Relaxed point defects in Hf3TiO8 (I-42m)

Each is one defect in a periodic cell, named by the atoms that it adds and removes. Nearby atoms may have rearranged, and its site needn't be the most stable one. Unless it was free, the lattice is the bulk crystal's, which may come from another functional.

One Ti vacancy (Hf15O40Ti4, charge -3, atomic moments summing to 0.8 μB), loosely relaxed in r2SCAN:
59
Lattice="7.5182 2.5061 -5.2039 -2.5061 7.5182 -5.2039 7.5182 2.5061 5.2039" pbc="T T T"
O 3.991 8.959 -8.837
Hf 7.503 9.994 -7.836
Hf 4.938 7.571 -7.705
O 1.341 8.537 -6.947
O 6.522 8.505 -6.874
O 3.743 8.768 -6.324
O 8.906 8.889 -6.164
O 6.135 6.137 -6.111
Hf 2.471 7.563 -5.304
Ti 10.103 9.978 -5.259
Hf 7.517 2.533 -5.188
Ti 5.021 5.003 -5.152
Hf 7.449 7.577 -5.173
O 8.958 11.135 -4.354
O 3.864 6.157 -4.28
O -1.057 6.277 -4.273
O 11.243 8.912 -4.252
O 6.144 3.863 -4.195
O 8.816 6.139 -4.24
O 6.221 8.789 -4.126
O 1.456 6.434 -3.561
O 11.366 6.431 -3.575
O 3.417 8.546 -3.608
O 8.656 8.585 -3.597
O 3.631 3.549 -3.52
O 8.513 3.558 -3.525
O 6.398 6.386 -3.53
Hf 4.965 7.622 -2.732
Hf 7.402 9.942 -2.712
Hf 2.541 5.004 -2.591
Hf 7.471 4.996 -2.553
Hf 9.97 7.464 -2.582
Hf 5.099 2.431 -2.519
O 11.037 4.015 -1.764
O 3.964 6.143 -1.664
O 1.102 3.924 -1.648
O 6.04 3.979 -1.593
O 8.998 5.991 -1.63
O 11.076 8.853 -1.644
O 5.998 8.984 -1.613
O 1.302 1.399 -0.957
O 8.852 3.624 -1.001
O 8.618 8.584 -0.979
O 3.603 8.704 -1.014
O 3.656 3.667 -0.926
O 6.478 6.351 -0.888
O 11.438 6.362 -0.919
Ti 2.442 2.561 -0.047
Hf 10.109 5.003 0.041
Hf 5.109 4.985 0.074
Ti 7.532 7.51 0.096
O 3.518 1.323 0.815
O 8.764 6.414 0.947
O 6.285 3.787 1.173
O 9.041 4.025 1.646
O 6.175 6.253 1.668
Hf 5.083 2.591 2.554
Hf 7.498 4.972 2.572
O 6.449 3.599 3.661

One interstitial O atom (Hf15O41Ti5, charge -3, atomic moments summing to 0.9 μB), loosely relaxed in r2SCAN:
61
Lattice="7.5182 2.5061 -5.2039 -2.5061 7.5182 -5.2039 7.5182 2.5061 5.2039" pbc="T T T"
O 3.993 8.994 -8.687
Hf 5.05 7.425 -7.937
Hf 7.364 10.02 -7.709
O 1.357 8.546 -6.872
O 6.356 8.514 -6.773
O 6.248 6.085 -6.216
O 8.796 8.899 -6.188
O 3.747 8.92 -6.133
Ti 4.984 5.066 -5.24
Hf 2.455 7.514 -5.238
Hf 7.501 7.484 -5.154
Ti 4.982 9.939 -5.204
Ti 10.05 9.952 -5.237
Hf 7.47 2.541 -5.137
O 3.507 5.926 -4.453
O 11.551 9.094 -4.465
O 6.011 3.78 -4.331
O 9.066 11.27 -4.336
O 8.876 6.141 -4.23
O -1.209 6.22 -4.172
O 6.183 8.877 -4.207
O 5.904 6.191 -3.802
O 9.183 8.876 -3.757
O 1.284 6.487 -3.6
O 11.436 6.54 -3.553
O 3.629 8.494 -3.555
O 3.549 3.527 -3.493
O 8.466 3.633 -3.404
O 7.548 7.508 -2.884
Hf 2.479 5.074 -2.72
Hf 7.39 5.266 -2.681
Hf 7.661 9.747 -2.67
Hf 5.017 2.495 -2.589
Hf 9.868 7.406 -2.471
Hf 5.178 7.618 -2.466
O 3.909 6.095 -1.751
O 11.112 3.921 -1.707
O 6.166 3.974 -1.677
O 11.155 8.918 -1.736
O 1.149 3.981 -1.592
O 8.977 5.832 -1.551
O 6.092 9.162 -1.526
O 11.367 6.337 -0.958
O 6.31 6.392 -1.013
O 8.753 8.619 -0.998
O 3.701 8.659 -0.951
O 3.764 3.609 -0.941
O 1.208 1.559 -0.765
O 8.832 3.417 -0.757
Ti 2.548 2.561 -0.017
Hf 5.076 5.001 -0.045
Hf 10.086 4.952 0.062
Ti 7.523 7.508 0.169
O 3.686 1.443 0.915
O 6.371 3.572 0.919
O 8.755 6.297 1.009
O 6.262 6.038 1.584
O 9.105 3.866 1.795
Hf 5.01 2.498 2.55
Hf 7.671 4.972 2.679
O 6.457 3.546 3.492

One interstitial Hf atom (Hf16O40Ti5, charge +4), loosely relaxed in r2SCAN:
61
Lattice="7.5182 2.5061 -5.2039 -2.5061 7.5182 -5.2039 7.5182 2.5061 5.2039" pbc="T T T"
O 3.957 8.899 -9.011
Hf 4.786 7.448 -7.802
Hf 7.532 10.248 -7.722
O 6.594 8.441 -7.275
O 4.016 8.65 -6.317
O 6.103 6.155 -5.962
O 8.972 8.845 -5.964
Hf 2.48 7.556 -5.285
Ti 4.941 4.936 -5.245
Hf 7.53 7.507 -5.198
Ti 10.12 10.073 -5.244
O 8.98 6.178 -4.533
O 6.077 8.83 -4.535
O 3.861 6.192 -4.248
O 11.202 8.816 -4.249
O 6.093 3.985 -4.094
O 8.968 11.022 -4.091
O 3.587 3.606 -3.805
O 3.507 8.756 -3.84
O 8.492 3.336 -3.639
Ti 0.015 5 -3.6
O 1.378 6.433 -3.376
O 6.632 6.598 -3.231
O 8.43 8.411 -3.233
Hf 5.026 2.492 -2.864
Hf 10.198 7.38 -2.898
Hf 4.862 7.628 -2.899
Hf 7.381 4.744 -2.578
Hf 2.765 5.06 -2.593
Hf 7.676 10.264 -2.579
O 0.954 4.06 -2.08
O 8.994 6.02 -1.926
O 6.067 8.989 -1.925
O 4.207 6.129 -1.68
O 10.868 8.877 -1.684
O 3.967 1.432 -1.496
O 6.075 3.556 -1.496
O 11.177 3.977 -1.43
Hf 7.529 7.503 -1.334
O 11.374 6.44 -1.214
O 3.684 8.565 -1.216
O 3.524 3.857 -1.103
O 1.392 1.386 -1.036
O 8.651 3.596 -1.037
O 6.686 5.789 -0.827
O 8.382 9.215 -0.834
Ti 2.68 2.498 -0.083
Ti 7.364 2.488 -0.085
Hf 5.073 4.948 -0.075
Hf 9.922 5.115 -0.11
Hf 5.139 9.892 -0.111
O 8.743 6.759 0.436
O 6.322 8.255 0.439
O 3.52 1.303 1.112
O 6.53 3.676 1.116
O 4.032 3.746 1.361
O 9.07 4.155 1.565
O 6.164 6.069 1.825
Hf 5.022 2.492 2.637
Hf 7.523 4.762 2.69
O 6.387 3.51 3.775

One interstitial Hf atom (Hf16O40Ti5, charge +5, atomic moments summing to 0.9 μB), loosely relaxed in r2SCAN:
61
Lattice="7.5182 2.5061 -5.2039 -2.5061 7.5182 -5.2039 7.5182 2.5061 5.2039" pbc="T T T"
O 3.936 8.901 -9.016
Hf 4.772 7.461 -7.786
Hf 7.558 10.232 -7.754
O 6.603 8.436 -7.279
O 4 8.709 -6.327
O 9.041 8.817 -6.012
O 6.081 6.189 -5.931
Hf 2.488 7.583 -5.279
Ti 4.913 4.977 -5.219
Hf 7.553 7.511 -5.236
Ti 10.141 10.088 -5.229
O 8.915 6.117 -4.524
O 6.071 8.799 -4.546
O 3.854 6.225 -4.196
O 11.189 8.824 -4.213
O 6.096 3.986 -4.132
O 8.95 11.07 -4.142
O 3.523 3.644 -3.759
O 3.506 8.778 -3.838
O 8.519 3.324 -3.678
Ti -0.022 4.993 -3.598
O 1.367 6.372 -3.441
O 8.429 8.414 -3.271
O 6.617 6.577 -3.115
Hf 5.023 2.535 -2.87
Hf 10.2 7.401 -2.854
Hf 4.858 7.647 -2.893
Hf 7.455 4.729 -2.636
Hf 7.69 10.281 -2.601
Hf 2.773 5.11 -2.499
O 0.952 4.056 -2.086
O 9.008 6.022 -1.938
O 6.075 9.009 -1.94
O 4.301 6.13 -1.619
O 10.901 8.872 -1.629
O 3.967 1.446 -1.515
O 6.073 3.645 -1.531
O 11.187 3.951 -1.457
Hf 7.52 7.535 -1.36
O 11.376 6.424 -1.164
O 3.688 8.562 -1.216
O 1.401 1.377 -1.065
O 8.668 3.579 -1.083
O 3.508 3.868 -1.033
O 8.428 9.201 -0.865
O 6.773 5.755 -0.731
Ti 2.643 2.472 -0.084
Ti 7.396 2.501 -0.091
Hf 9.965 5.07 -0.113
Hf 5.121 9.901 -0.134
Hf 5.039 4.919 0
O 8.562 6.59 0.376
O 6.321 8.263 0.42
O 3.526 1.292 1.092
O 6.516 3.691 1.076
O 4.018 3.758 1.411
O 9.049 4.102 1.527
O 6.135 6.063 1.842
Hf 5.027 2.497 2.652
Hf 7.539 4.757 2.663
O 6.405 3.513 3.737

One interstitial Ti atom (Hf15O40Ti6, charge +4), loosely relaxed in r2SCAN:
61
Lattice="7.5182 2.5061 -5.2039 -2.5061 7.5182 -5.2039 7.5182 2.5061 5.2039" pbc="T T T"
Hf 4.847 7.641 -7.883
Hf 7.609 10.164 -7.69
O 6.634 8.42 -7.193
O 1.426 8.566 -6.771
O 3.989 8.929 -6.361
O 6.14 6.098 -5.97
O 8.922 8.906 -5.974
Hf 7.529 7.504 -5.293
Ti 4.997 4.887 -5.208
Hf 2.443 7.44 -5.223
Ti 10.061 10.119 -5.21
O 8.833 6.023 -4.522
O 6.217 8.978 -4.521
O 6.326 3.966 -4.232
O 3.881 6.126 -4.232
O 11.181 8.885 -4.233
O 8.736 11.04 -4.229
Ti 0.012 4.997 -3.951
O 3.84 3.553 -3.779
O 3.552 8.638 -3.815
O 11.224 11.457 -3.779
O 8.67 3.396 -3.698
O 1.419 6.402 -3.402
O 6.585 6.583 -3.24
O 8.477 8.425 -3.245
Hf 7.576 4.786 -2.757
Hf 7.49 10.22 -2.754
Hf 2.698 4.862 -2.682
Hf 4.792 7.498 -2.748
Hf 10.271 7.514 -2.744
Hf 5.026 2.494 -2.516
O 0.911 4.083 -1.993
O 8.953 6.132 -1.895
O 6.11 8.876 -1.894
O 6.115 3.945 -1.572
O 4.106 5.976 -1.647
Ti 7.532 7.503 -1.638
O 10.957 9.034 -1.648
O 11.241 3.992 -1.534
O 3.554 3.575 -1.155
O 11.344 6.483 -1.164
O 3.721 8.523 -1.16
O 1.344 1.326 -1.116
O 8.703 3.658 -1.113
O 6.658 6.34 -0.565
O 8.406 8.673 -0.574
Ti 2.551 2.396 -0.072
Ti 7.493 2.591 -0.075
Hf 10.072 5.037 -0.065
Hf 4.993 9.968 -0.064
Hf 5.103 5.064 -0.016
O 9.022 6.545 0.779
O 6.04 8.464 0.783
O 3.611 1.309 1.045
O 6.438 3.676 1.045
O 3.987 3.866 1.386
O 8.898 4.092 1.505
O 6.121 6.102 1.805
Hf 5.022 2.495 2.478
Hf 7.45 4.849 2.714
O 6.332 3.496 3.669

One interstitial Ti atom (Hf15O40Ti6, charge +5, atomic moments summing to 0.9 μB), loosely relaxed in r2SCAN:
61
Lattice="7.5182 2.5061 -5.2039 -2.5061 7.5182 -5.2039 7.5182 2.5061 5.2039" pbc="T T T"
Hf 4.796 7.597 -7.864
Hf 7.676 10.161 -7.67
O 6.648 8.396 -7.415
O 3.394 6.54 -6.821
O 1.459 8.641 -6.737
O 4.037 8.986 -6.401
O 8.855 8.953 -6.001
O 6.078 6.195 -5.935
Hf 7.557 7.467 -5.265
Ti 4.998 4.927 -5.206
Hf 2.438 7.442 -5.196
Ti 10.074 10.123 -5.231
O 6.188 8.879 -4.597
O 8.82 5.931 -4.465
O 6.312 3.959 -4.24
O 3.868 6.117 -4.206
O 11.145 8.875 -4.204
O 8.771 11.024 -4.218
Ti 0.006 4.989 -3.914
O 3.544 8.642 -3.829
O 11.246 11.462 -3.794
O 8.659 3.222 -3.733
O 3.807 3.542 -3.744
O 1.432 6.375 -3.435
O 8.469 8.399 -3.258
O 6.588 6.55 -3.191
Hf 7.658 4.749 -2.835
Hf 4.794 7.504 -2.765
Hf 10.26 7.501 -2.703
Hf 7.568 10.224 -2.712
Hf 2.712 4.875 -2.649
Hf 5.112 2.559 -2.51
O 0.943 4.064 -1.911
O 6.111 8.908 -1.938
O 8.898 6.133 -1.828
Ti 7.527 7.516 -1.656
O 6.163 4.061 -1.583
O 4.05 6.036 -1.613
O 11.281 4.023 -1.511
O 8.753 3.632 -1.155
O 3.721 8.572 -1.184
O 1.382 1.339 -1.136
O 3.618 3.631 -1.104
O 11.32 6.507 -1.124
O 8.384 8.704 -0.595
O 6.507 6.534 -0.47
Ti 2.608 2.394 -0.093
Ti 7.545 2.599 -0.073
Hf 5.056 5.039 -0.002
Hf 10.103 5.012 -0.041
O 5.924 8.305 0.643
O 8.912 6.426 0.855
O 6.429 3.679 1.02
O 3.592 1.31 1.075
O 3.97 3.865 1.418
O 8.907 3.968 1.458
O 6.109 6.078 1.851
Hf 5.062 2.509 2.476
Hf 7.523 4.844 2.644
O 6.345 3.571 3.647
Hf 7.467 2.491 5.068

O in place of one Hf atom (Hf14O41Ti5, charge +2), loosely relaxed in r2SCAN:
60
Lattice="7.5182 2.5061 -5.2039 -2.5061 7.5182 -5.2039 7.5182 2.5061 5.2039" pbc="T T T"
O 6.238 9.931 -9.033
Hf 4.957 7.6 -7.805
Hf 7.679 9.98 -7.526
O 6.605 8.34 -6.895
O 3.573 6.518 -6.753
O 1.413 8.66 -6.753
O 3.917 9.09 -6.363
O 8.875 8.991 -6.069
O 6.373 5.952 -5.896
Ti 4.926 4.975 -5.252
Hf 7.652 7.485 -5.176
Hf 2.484 7.588 -5.2
Ti 5.042 9.932 -5.128
Ti 10.073 10.119 -5.11
O 5.92 3.677 -4.361
O -1.319 6.031 -4.334
O 6.009 8.48 -4.285
O 3.995 6.188 -4.171
O 9.136 6.26 -4.246
O 11.041 8.863 -4.171
O 8.837 11.169 -4.126
O 3.544 8.682 -3.694
O 11.315 11.335 -3.75
O 3.464 3.555 -3.633
O 1.508 6.494 -3.557
O 8.471 8.553 -3.483
O 6.625 6.206 -3.281
Hf 4.945 2.475 -2.748
O 7.215 5.154 -2.695
Hf 2.579 5.044 -2.63
Hf 10.007 7.483 -2.595
Hf 4.915 7.572 -2.566
Hf 7.547 10.055 -2.526
O 6.403 4.467 -1.963
O 5.963 9.106 -1.755
O 1.271 3.948 -1.552
O 3.9 6.082 -1.574
O 11.122 4.049 -1.502
O 8.774 6.241 -1.391
O 3.615 8.587 -1.107
O 3.989 3.618 -1.043
O 11.204 6.464 -1.018
O 8.818 3.369 -0.901
O 8.584 8.805 -0.911
O 1.281 1.479 -0.842
O 6.129 6.684 -0.793
Ti 7.702 7.363 -0.155
Ti 2.611 2.62 -0.106
Hf 9.889 4.965 0.028
Hf 4.972 5.139 0.094
O 6.399 3.724 0.663
O 3.531 1.454 1.044
O 8.532 6.317 1.103
O 4.01 4.033 1.632
O 8.873 3.862 1.656
O 5.961 6.025 1.83
Hf 4.914 2.517 2.52
Hf 7.546 5.09 2.704
O 6.382 3.555 3.433
Hf 7.362 2.523 4.998

O in place of one Hf atom (Hf14O41Ti5, charge -2), loosely relaxed in r2SCAN:
60
Lattice="7.5182 2.5061 -5.2039 -2.5061 7.5182 -5.2039 7.5182 2.5061 5.2039" pbc="T T T"
O 3.874 8.91 -8.706
Hf 7.518 10.116 -7.99
Hf 5.209 7.523 -7.677
O 1.597 8.458 -6.933
O 6.513 8.802 -6.733
O 8.967 8.891 -6.185
O 6.082 6.391 -6.084
O 4.049 8.723 -6.025
Ti 5.091 4.962 -5.316
Hf 2.602 7.44 -5.226
Hf 7.528 7.582 -5.208
Ti 5.07 10.032 -5.208
Ti 9.832 9.906 -4.986
O 11.805 11.9 -4.855
O 9.086 6.456 -4.455
O 4.004 6.15 -4.29
O 11.081 8.749 -4.313
O 6.116 8.854 -4.17
O -0.974 5.961 -3.988
O 5.841 4.068 -3.929
O 8.746 3.878 -3.682
O 1.544 6.502 -3.576
O 8.642 8.809 -3.625
O 3.233 3.556 -3.55
O 6.692 6.511 -3.545
O 3.568 8.51 -3.294
Hf 10.022 7.531 -2.668
Hf 4.753 2.629 -2.637
Hf 5.149 7.431 -2.612
Hf 7.401 4.882 -2.54
Hf 2.476 5.101 -2.535
Hf 7.442 10.088 -2.53
O 0.871 4.105 -1.802
O 8.949 6.047 -1.806
O 11.062 3.96 -1.685
O 4.04 5.985 -1.664
O 11.14 8.949 -1.729
O 13.784 6.382 -1.564
O 6.323 8.726 -1.581
O 6.063 3.734 -1.48
O 1.521 1.56 -1.258
O 8.568 3.713 -1.06
O 3.602 3.546 -0.998
O 6.347 6.231 -0.969
O 11.303 6.394 -0.925
O 8.803 8.549 -0.931
O 3.603 8.628 -0.686
Hf 9.907 5.068 -0.103
Ti 7.401 7.584 -0.114
Hf 4.976 4.906 0.038
Ti 2.405 2.427 0.076
O 3.689 1.289 0.837
O 8.394 6.239 0.775
O 11.369 3.82 0.938
O 6.372 3.52 1.037
O 8.876 3.82 1.46
O 3.959 3.864 1.653
O 5.921 5.935 1.706
Hf 7.559 4.994 2.505
Hf 5.072 2.562 2.697

O in place of one Hf atom (Hf14O41Ti5, charge -4), loosely relaxed in r2SCAN:
60
Lattice="7.5182 2.5061 -5.2039 -2.5061 7.5182 -5.2039 7.5182 2.5061 5.2039" pbc="T T T"
O 3.885 8.983 -8.495
Hf 7.544 10.13 -7.85
Hf 5.194 7.553 -7.732
O 1.547 8.462 -6.898
O 6.582 8.686 -6.797
O 4.074 8.743 -6.178
O 9.001 8.906 -6.191
O 6.145 6.298 -6.106
Ti 5.085 4.936 -5.297
Hf 2.623 7.465 -5.297
Hf 7.619 7.627 -5.176
Ti 4.967 9.993 -5.169
Ti 10.083 10.169 -5.163
O 11.43 11.511 -4.765
O 9.098 6.391 -4.388
O 11.128 8.837 -4.383
O 4.02 6.21 -4.305
O 6.319 9.032 -4.292
O 8.786 11.24 -4.268
O -0.981 6.049 -4.052
O 5.861 4.053 -3.917
O 3.857 8.71 -3.792
O 8.788 3.874 -3.589
O 1.595 6.633 -3.551
O 3.272 3.509 -3.451
O 6.653 6.527 -3.527
O 8.634 8.68 -3.537
O 11.512 6.449 -3.438
Hf 2.366 5.091 -2.59
Hf 4.996 7.39 -2.627
Hf 10.012 7.507 -2.595
Hf 7.447 10.067 -2.622
Hf 4.79 2.627 -2.548
Hf 7.39 4.905 -2.521
O 4.102 5.741 -1.783
O 0.939 4.026 -1.698
O 11 4.125 -1.668
O 8.871 6.064 -1.727
O 6.288 8.69 -1.696
O 11.141 8.978 -1.748
O 3.37 8.24 -1.557
O 13.663 6.265 -1.547
O 6.103 3.741 -1.435
O 1.476 1.465 -1.138
O 8.591 3.661 -0.978
O 3.676 3.439 -0.857
O 6.33 6.223 -0.912
O 8.789 8.592 -0.896
O 11.125 6.569 -0.769
Ti 7.366 7.623 -0.14
Hf 9.876 5.093 -0.014
Ti 2.4 2.376 0.119
Hf 4.943 4.921 0.071
O 3.81 1.382 0.929
O 8.513 6.478 0.872
O 6.37 3.619 1.056
O 8.84 3.978 1.59
O 5.978 5.978 1.709
Hf 5.121 2.386 2.532
Hf 7.447 4.971 2.678

O in place of one Hf atom (Hf14O41Ti5, charge -6), loosely relaxed in r2SCAN:
60
Lattice="7.5182 2.5061 -5.2039 -2.5061 7.5182 -5.2039 7.5182 2.5061 5.2039" pbc="T T T"
Hf 4.922 7.875 -8.057
O 5.048 10.014 -8.079
Hf 7.365 9.895 -7.706
O 3.743 6.543 -6.99
O 1.475 8.501 -6.982
O 6.38 8.367 -6.704
O 3.821 8.966 -6.219
O 8.777 8.97 -6.187
O 6.46 5.936 -5.894
Ti 5.073 4.854 -5.343
Hf 2.646 7.469 -5.304
Hf 7.599 7.552 -5.153
Ti 9.947 10.142 -5.201
O 9.095 6.324 -4.458
O 8.406 10.995 -4.488
O 3.933 6.041 -4.379
O 10.999 8.75 -4.439
O 6.267 9.021 -4.289
O -0.884 6.045 -4.062
O 5.903 3.985 -3.997
O 9.274 3.931 -3.721
O 3.898 8.536 -3.705
O 10.774 11.143 -3.736
O 3.437 3.356 -3.525
O 11.498 6.44 -3.474
O 1.576 6.691 -3.536
O 8.564 8.606 -3.502
O 6.631 6.47 -3.408
Hf 7.603 4.642 -2.816
Hf 2.47 5.013 -2.81
Hf 7.427 10.216 -2.754
Hf 10.022 7.521 -2.607
Hf 5.139 2.633 -2.489
Hf 5.134 7.413 -2.475
O 11.047 4.037 -1.766
O 1.005 4.108 -1.818
O 3.999 5.847 -1.811
O 8.777 6.004 -1.782
O 6.411 8.803 -1.679
O 13.602 6.187 -1.605
O 6.188 4.095 -1.433
O 1.477 1.543 -1.22
O 3.519 8.423 -1.243
O 3.78 3.525 -0.955
O 8.716 3.568 -1.011
O 11.076 6.537 -0.895
O 8.952 8.542 -0.928
O 6.065 6.559 -0.712
Ti 7.451 7.669 -0.196
Hf 9.884 5.07 -0.09
Ti 2.565 2.383 -0.006
Ti 7.496 2.525 0.026
Hf 4.933 4.969 0.073
O 4.119 1.536 0.717
O 8.639 6.552 0.793
O 6.292 3.551 1.006
O 8.661 4.042 1.513
O 5.918 6.057 1.804
Hf 5.094 2.293 2.463
Hf 7.345 5.042 2.761

O in place of one Hf atom (Hf14O41Ti5, charge +1, atomic moments summing to 0.9 μB), loosely relaxed in r2SCAN:
60
Lattice="7.5182 2.5061 -5.2039 -2.5061 7.5182 -5.2039 7.5182 2.5061 5.2039" pbc="T T T"
O 6.251 9.938 -9.026
Hf 4.955 7.577 -7.797
Hf 7.679 9.965 -7.518
O 6.604 8.333 -6.899
O 3.535 6.506 -6.763
O 1.472 8.7 -6.768
O 3.947 9.051 -6.328
O 8.847 9.003 -6.017
O 6.36 5.953 -5.929
Ti 4.941 4.969 -5.251
Hf 7.641 7.481 -5.159
Hf 2.486 7.599 -5.188
Ti 5.051 9.936 -5.119
Ti 10.085 10.129 -5.1
O 5.939 3.632 -4.44
O -1.323 6.031 -4.328
O 6.005 8.461 -4.298
O 3.978 6.192 -4.189
O 9.087 6.239 -4.221
O 11.059 8.859 -4.188
O 8.848 11.178 -4.134
O 3.498 3.584 -3.673
O 3.546 8.677 -3.669
O 11.325 11.328 -3.716
O 1.534 6.514 -3.507
O 8.469 8.545 -3.442
O 6.547 6.153 -3.261
Hf 5.009 2.537 -2.746
O 7.054 5.041 -2.691
Hf 2.583 5.032 -2.626
Hf 10.028 7.474 -2.613
Hf 4.931 7.573 -2.565
Hf 7.588 10.095 -2.503
O 6.122 4.361 -1.967
O 5.979 9.116 -1.789
O 3.876 6.112 -1.576
O 1.262 3.964 -1.537
O 11.115 4.047 -1.513
O 8.872 6.315 -1.339
O 3.914 3.652 -1.06
O 11.341 6.432 -1.094
O 3.624 8.599 -1.09
O 1.326 1.474 -0.853
O 8.805 3.391 -0.901
O 6.134 6.7 -0.771
O 8.509 8.898 -0.84
Ti 7.724 7.357 -0.182
Ti 2.614 2.638 -0.075
Hf 9.903 4.983 0.022
Hf 5.003 5.144 0.048
O 6.383 3.699 0.675
O 3.548 1.451 1.038
O 8.528 6.332 1.125
O 8.892 3.877 1.647
O 3.978 4.001 1.562
O 5.944 5.997 1.828
Hf 4.928 2.549 2.533
Hf 7.556 5.108 2.694
O 6.46 3.532 3.383
Hf 7.403 2.509 4.984

O in place of one Hf atom (Hf14O41Ti5, charge -1, atomic moments summing to 0.9 μB), loosely relaxed in r2SCAN:
60
Lattice="7.5182 2.5061 -5.2039 -2.5061 7.5182 -5.2039 7.5182 2.5061 5.2039" pbc="T T T"
O 3.973 9.034 -8.636
Hf 7.507 10.1 -7.943
Hf 5.18 7.451 -7.701
O 1.576 8.473 -6.921
O 6.484 8.753 -6.764
O 8.92 8.877 -6.183
O 6.06 6.36 -6.118
O 4.015 8.727 -6.018
O 11.216 11.27 -5.685
Ti 5.069 4.937 -5.34
Hf 2.581 7.444 -5.219
Hf 7.507 7.541 -5.245
Ti 5.088 9.994 -5.22
Ti 9.771 9.876 -4.944
O 11.893 11.928 -4.76
O 9.092 6.462 -4.458
O 3.998 6.141 -4.27
O 11.167 8.925 -4.252
O 6.113 8.805 -4.186
O 5.837 4.007 -3.985
O -1.03 5.958 -4.027
O 8.778 3.865 -3.697
O 3.215 3.582 -3.552
O 1.504 6.499 -3.592
O 6.702 6.452 -3.594
O 8.658 8.839 -3.636
O 3.583 8.51 -3.236
Hf 5.159 7.382 -2.671
Hf 9.993 7.521 -2.65
Hf 4.712 2.655 -2.611
Hf 7.417 4.854 -2.563
Hf 2.462 5.125 -2.528
Hf 7.423 10.041 -2.451
O 0.866 4.078 -1.815
O 8.946 6.033 -1.811
O 11.134 3.924 -1.663
O 11.118 8.922 -1.687
O 3.976 6.077 -1.605
O 13.768 6.352 -1.594
O 6.248 8.695 -1.573
O 6.04 3.77 -1.505
O 1.509 1.529 -1.237
O 8.599 3.677 -1.082
O 3.584 3.581 -1.013
O 6.353 6.219 -1.009
O 11.28 6.388 -0.961
O 8.733 8.582 -0.957
Hf 9.919 5.058 -0.098
Ti 7.38 7.557 -0.119
Hf 4.99 4.942 0.007
Ti 2.413 2.427 0.074
O 8.395 6.215 0.755
O 3.752 1.37 0.867
O 11.473 3.883 0.925
O 6.385 3.509 1.002
O 8.935 3.78 1.463
O 3.952 3.951 1.612
O 5.962 5.912 1.679
Hf 7.586 4.943 2.485
Hf 5.036 2.585 2.61

O in place of one Hf atom (Hf14O41Ti5, charge -3, atomic moments summing to 0.9 μB), loosely relaxed in r2SCAN:
60
Lattice="7.5182 2.5061 -5.2039 -2.5061 7.5182 -5.2039 7.5182 2.5061 5.2039" pbc="T T T"
O 3.632 8.659 -8.598
Hf 7.568 10.127 -7.93
Hf 5.13 7.636 -7.708
O 3.705 6.415 -6.868
O 1.534 8.459 -6.842
O 6.54 8.81 -6.752
O 6.21 6.369 -6.118
O 9.059 9.047 -6.087
O 4.086 8.718 -5.966
O 10.684 11.574 -5.869
Ti 5.14 4.966 -5.354
Hf 2.629 7.432 -5.195
Hf 7.612 7.663 -5.205
Ti 9.924 9.977 -4.739
O 9.064 6.434 -4.437
O 4.036 6.129 -4.271
O 11.029 8.585 -4.264
O 6.195 8.92 -4.176
O 5.922 3.986 -4.043
O -1.009 6.062 -4.039
O 8.805 3.874 -3.666
O 6.706 6.503 -3.573
O 3.298 3.521 -3.52
O 11.406 6.344 -3.547
O 1.585 6.545 -3.518
O 8.68 8.819 -3.508
O 3.658 8.514 -3.278
Hf 4.842 2.536 -2.64
Hf 7.439 4.878 -2.588
Hf 2.565 5.11 -2.57
Hf 5.222 7.437 -2.605
Hf 10.044 7.539 -2.589
Hf 7.398 10.221 -2.595
O 0.953 4.236 -1.763
O 8.921 6.049 -1.779
O 11 4.071 -1.706
O 4.146 5.909 -1.708
O 13.741 6.422 -1.651
O 6.099 3.726 -1.558
O 6.432 8.751 -1.612
O 1.513 1.65 -1.234
O 3.639 3.544 -0.965
O 8.564 3.729 -1.026
O 6.377 6.251 -0.95
O 11.268 6.437 -0.888
O 8.913 8.484 -0.828
O 4.063 8.088 -0.682
Hf 9.879 5.116 -0.068
Ti 7.403 7.629 -0.109
Ti 7.572 2.56 0.039
Hf 4.965 4.915 0.034
Ti 2.471 2.456 0.103
O 8.434 6.337 0.846
O 3.787 1.335 0.9
O 6.218 3.471 0.946
O 11.107 3.719 1.02
O 8.656 3.889 1.505
O 5.912 6.015 1.684
Hf 5.056 2.552 2.596
Hf 7.514 5.173 2.606

O in place of one Hf atom (Hf14O41Ti5, charge -5, atomic moments summing to 0.9 μB), relaxed in r2SCAN:
60
Lattice="7.5182 2.5061 -5.2039 -2.5061 7.5182 -5.2039 7.5182 2.5061 5.2039" pbc="T T T"
Hf 4.927 7.761 -8.048
O 5.067 10.009 -8.011
Hf 7.399 9.895 -7.717
O 3.746 6.52 -6.959
O 1.516 8.488 -7.002
O 6.402 8.361 -6.747
O 3.868 8.992 -6.243
O 8.793 8.978 -6.188
O 6.449 5.943 -5.906
Ti 5.081 4.846 -5.331
Hf 2.651 7.478 -5.303
Hf 7.6 7.554 -5.168
Ti 9.973 10.139 -5.19
O 8.448 11.014 -4.485
O 3.941 6.044 -4.366
O 9.052 6.292 -4.42
O 11.042 8.776 -4.401
O 6.284 9.004 -4.286
O -0.943 6.081 -4.081
O 5.957 3.95 -4.022
O 9.174 3.891 -3.738
O 3.89 8.565 -3.718
O 10.858 11.168 -3.744
O 3.443 3.367 -3.534
O 11.479 6.441 -3.487
O 1.568 6.681 -3.542
O 8.588 8.608 -3.516
O 6.618 6.488 -3.415
Hf 7.596 4.757 -2.802
Hf 2.472 5.014 -2.801
Hf 7.447 10.195 -2.749
Hf 10.026 7.523 -2.592
Hf 5.099 2.635 -2.505
Hf 5.114 7.429 -2.472
O 1.021 4.095 -1.794
O 11.002 4.053 -1.792
O 3.985 5.863 -1.788
O 8.78 6.031 -1.756
O 6.408 8.8 -1.681
O 13.608 6.191 -1.612
O 6.162 4.102 -1.488
O 3.492 8.432 -1.257
O 1.501 1.534 -1.236
O 3.758 3.519 -0.958
O 8.677 3.549 -1.021
O 11.089 6.52 -0.892
O 8.94 8.558 -0.921
O 6.08 6.549 -0.723
Ti 7.44 7.682 -0.179
Hf 9.877 5.067 -0.089
Ti 2.54 2.383 -0.001
Ti 7.503 2.522 0.09
Hf 4.931 4.964 0.054
O 4.077 1.52 0.722
O 8.624 6.548 0.806
O 6.275 3.566 0.999
O 8.664 4.006 1.501
O 5.931 6.037 1.794
Hf 5.075 2.315 2.466
Hf 7.367 5.028 2.763
